Relaxed surfaces of LiPtGa (P63/mmc)

Miller indices refer to the conventional cell with roughly a = 4.3 Å, c = 5.4 Å. A slab's termination, or an adsorbate's site, needn't be the most stable one. Unless it was free, the lattice is the bulk crystal's, which may come from another functional.

A (0001) slab (6 Ga, 6 Li and 6 Pt atoms), relaxed in r2SCAN with the first 6 atoms held:
18
Lattice="4.3695 0 0 -2.1848 3.7841 0 0 0 28.7113" pbc="T T F"
Pt 2.185 1.261 12.38
Ga 0 2.523 12.38
Li 0 0 13.697
Ga 2.185 1.261 15.014
Pt 0 2.523 15.014
Li 0 0 16.332
Ga 0 2.523 7.022
Pt 2.185 1.261 7.403
Li 0 0 8.227
Pt 0 2.523 9.653
Ga 2.185 1.261 9.869
Li 0 0 11.015
Pt 2.185 1.261 17.631
Ga 0 2.523 17.631
Li 0 0 18.951
Ga 2.185 1.261 20.232
Pt 0 2.523 20.24
Li 0 0 21.564

A (0001) slab (12 Ga, 12 Li and 12 Pt atoms), relaxed in r2SCAN with the first 14 atoms held:
36
Lattice="4.3695 0 0 0 7.5682 0 0 0 30.0287" pbc="T T F"
Li 0 0 12.38
Li 2.185 3.784 12.38
Ga 2.185 1.261 13.697
Pt 0 2.523 13.697
Ga 0 5.045 13.697
Pt 2.185 6.307 13.697
Li 0 0 15.014
Li 2.185 3.784 15.014
Pt 2.185 1.261 16.332
Ga 0 2.523 16.332
Pt 0 5.045 16.332
Ga 2.185 6.307 16.332
Li 0 0 17.649
Li 2.185 3.784 17.649
Li 0 0.02 7.116
Ga 0 5.033 8.406
Ga 2.185 1.28 8.486
Pt 2.185 6.345 8.495
Pt 0 2.497 8.603
Li 2.185 3.805 9.601
Li 0 7.561 9.754
Pt 0 5.046 11.03
Pt 2.185 1.261 11.123
Ga 0 2.53 11.114
Ga 2.185 6.305 11.08
Ga 2.185 1.254 18.915
Pt 0 2.523 18.906
Ga 0 5.048 18.948
Pt 2.185 6.307 18.999
Li 2.185 3.791 20.275
Li 0 7.547 20.428
Pt 2.185 1.287 21.426
Ga 0 2.504 21.542
Pt 0 5.007 21.533
Ga 2.185 6.319 21.622
Li 2.185 3.764 22.912

A (10-13) slab (28 Ga, 28 Li and 28 Pt atoms), relaxed in r2SCAN with the first 30 atoms held:
84
Lattice="8.739 0 0 2.1848 12.5157 0 0 0 25.3727" pbc="T T F"
Pt 4.37 8.459 10.96
Pt 8.739 8.459 10.96
Li 4.37 11.302 11.093
Li 8.739 11.302 11.093
Pt 2.185 1.629 11.226
Pt 6.554 1.629 11.226
Ga 4.37 0.485 11.757
Ga 8.739 0.485 11.757
Li 4.37 3.328 11.89
Li 8.739 3.328 11.89
Ga 4.37 6.171 12.022
Ga 8.739 6.171 12.022
Pt 2.185 5.027 12.554
Pt 6.554 5.027 12.554
Li 2.185 7.87 12.686
Li 6.554 7.87 12.686
Pt 2.185 10.713 12.819
Pt 6.554 10.713 12.819
Ga 4.37 9.568 13.35
Ga 8.739 9.568 13.35
Li 4.37 12.411 13.483
Li 8.739 12.411 13.483
Ga 2.185 2.739 13.616
Ga 6.554 2.739 13.616
Pt 4.37 1.594 14.147
Pt 8.739 1.594 14.147
Li 4.37 4.437 14.28
Li 8.739 4.437 14.28
Pt 4.37 7.28 14.412
Pt 8.739 7.28 14.412
Li 8.738 0.875 7.125
Ga 4.359 3.199 7.137
Ga 8.731 3.583 7.209
Li 2.187 5.632 7.659
Li 6.548 5.631 7.655
Pt 2.143 2.807 8.093
Pt 6.576 2.816 8.094
Pt 6.53 8.352 8.446
Li 4.373 10.136 8.391
Li 8.727 10.15 8.386
Pt 2.2 8.36 8.45
Ga 4.362 7.195 8.649
Ga 8.737 7.284 8.605
Ga 2.204 0.442 8.843
Ga 6.532 0.445 8.844
Pt 4.373 4.749 9.159
Pt 8.742 4.896 9.32
Pt 2.183 11.841 9.332
Pt 6.553 11.836 9.413
Li 4.367 1.99 9.515
Li 8.733 2.048 9.559
Ga 2.202 4.005 10.272
Ga 6.538 4.006 10.277
Li 2.178 6.631 10.274
Li 6.56 6.628 10.271
Ga 6.555 9.633 10.516
Ga 2.184 9.651 10.512
Ga 2.186 6.089 14.861
Ga 6.554 6.106 14.857
Li 2.191 9.108 15.099
Li 6.549 9.111 15.102
Ga 2.168 11.735 15.101
Ga 6.57 11.734 15.096
Li 2.19 1.175 15.814
Li 6.557 1.234 15.857
Pt 2.187 3.899 16.041
Pt 6.555 3.903 15.96
Pt 4.366 10.844 16.052
Pt 8.736 10.991 16.214
Ga 4.392 2.778 16.529
Ga 8.72 2.782 16.53
Ga 8.747 8.544 16.724
Ga 4.372 8.455 16.768
Pt 2.169 7.379 16.923
Pt 6.579 7.388 16.926
Li 4.381 5.59 16.986
Li 8.735 5.603 16.982
Pt 4.348 0.408 17.278
Pt 8.781 0.417 17.28
Li 2.183 10.107 17.714
Li 6.56 10.108 17.718
Ga 6.565 0.025 18.236
Li 2.186 2.349 18.248
Ga 4.378 12.157 18.164

A (10-12) slab (10 Ga, 10 Li and 10 Pt atoms), relaxed in r2SCAN with the first 10 atoms held:
30
Lattice="4.3695 0 0 0 9.222 0 0 0 23.5898" pbc="T T F"
Ga 0 1.694 9.993
Pt 2.185 6.305 9.993
Ga 2.185 4.234 11.435
Pt 0 8.845 11.435
Li 2.185 1.411 11.795
Li 0 6.022 11.795
Pt 0 3.199 12.155
Ga 2.185 7.81 12.155
Ga 0 1.129 13.597
Pt 2.185 5.74 13.597
Li 2.185 7.572 7.031
Ga 2.185 1.138 7.26
Li 0 3.021 7.269
Pt 0 5.863 7.53
Pt 0 0.18 7.83
Ga 2.185 4.821 7.801
Pt 2.185 2.738 9.192
Ga 0 7.449 9.359
Li 0 4.444 9.629
Li 2.185 9.061 9.632
Li 2.185 2.983 13.958
Li 0 7.601 13.961
Ga 0 4.595 14.231
Pt 2.185 0.084 14.397
Pt 0 2.642 15.76
Ga 2.185 7.223 15.789
Pt 0 6.181 16.06
Ga 2.185 1.684 16.33
Li 0 9.023 16.321
Li 2.185 4.473 16.559
